Relaxed structures: GaAs0.0625Sb0.9375/Al0.875Ga0.125Sb on InAs(001)

Each layer is strained to the substrate's lattice, and an alloy is one quasirandom cell.

A superlattice of the two layers (Al21As2Ga27Sb46), relaxed in r2SCAN:
96
Lattice="8.6069 0 0 0 8.6069 0 0 0 36.9177" pbc="T T T"
Ga 0.005 4.303 0.731
Ga 4.298 4.303 0.733
Ga 0.101 0 0.812
Ga 4.202 0.001 0.818
As 2.15 0 2.26
Sb 6.456 0.001 2.253
Sb 2.151 4.303 2.256
Sb 6.455 4.303 2.254
Ga 2.151 2.058 3.699
Ga 2.151 6.549 3.699
Ga 6.455 2.147 3.777
Ga 6.455 6.46 3.777
Sb 0.015 2.136 5.275
Sb 4.287 2.136 5.274
Sb 0.015 6.471 5.274
Sb 4.288 6.471 5.274
Ga -0.001 0 6.819
Ga 4.304 0 6.819
Ga 0.012 4.304 6.8
Ga 4.291 4.304 6.8
Sb 2.152 0 8.345
Sb 6.455 0 8.346
Sb 2.151 4.304 8.343
Sb 6.455 4.304 8.351
Ga 6.456 2.134 9.897
Ga 2.152 2.153 9.869
Ga 2.152 6.454 9.869
Ga 6.456 6.473 9.897
Sb 0.018 2.136 11.42
Sb 4.286 2.137 11.418
Sb 0.018 6.471 11.42
Sb 4.286 6.471 11.418
Ga 0.002 4.304 12.917
Ga 4.303 4.304 12.916
Ga 0.098 0 12.995
Ga 4.207 0 12.99
As 2.156 0 14.434
Sb 6.452 0 14.438
Sb 2.154 4.304 14.434
Sb 6.456 4.304 14.443
Ga 2.158 2.057 15.874
Ga 2.158 6.551 15.875
Ga 6.455 2.147 15.966
Ga 6.455 6.461 15.967
Sb 0.026 2.131 17.455
Sb 4.284 2.136 17.464
Sb 0.026 6.477 17.456
Sb 4.284 6.471 17.465
Al 0.004 0.001 19.032
Al 4.302 0.001 19.039
Al 0.028 4.303 18.987
Ga 4.277 4.303 18.987
Sb 6.449 4.303 20.522
Sb 2.151 0.002 20.593
Sb 6.458 0.001 20.584
Sb 2.159 4.302 20.574
Al 2.155 2.156 22.143
Al 6.452 2.166 22.119
Al 6.452 6.441 22.117
Al 2.155 6.451 22.136
Sb 4.311 2.155 23.695
Sb 8.599 2.158 23.691
Sb 8.602 6.449 23.685
Sb 4.308 6.451 23.689
Al 4.308 8.603 25.249
Al 8.601 8.603 25.249
Al 4.306 4.307 25.254
Al 8.603 4.307 25.253
Sb 2.153 0 26.808
Sb 2.151 4.303 26.805
Sb 6.455 4.309 26.815
Sb 6.453 8.599 26.818
Al 2.153 2.157 28.37
Al 6.453 2.155 28.369
Al 2.152 6.45 28.366
Ga 6.451 6.451 28.368
Sb 4.306 2.162 29.931
Sb 8.603 2.155 29.923
Sb 4.311 6.445 29.923
Sb 8.596 6.451 29.915
Ga 4.315 4.306 31.487
Al 8.59 4.305 31.484
Al 4.308 8.605 31.473
Al 8.602 8.605 31.469
Sb 6.455 0 33.031
Sb 2.155 4.306 33.016
Sb 2.151 8.603 33.018
Sb 6.447 4.304 33.072
Al 6.451 2.127 34.617
Al 2.154 2.153 34.57
Al 2.154 6.454 34.575
Al 6.451 6.48 34.618
Sb 0.022 2.133 36.148
Sb 0.021 6.474 36.15
Sb 4.28 2.129 36.153
Sb 4.281 6.478 36.156
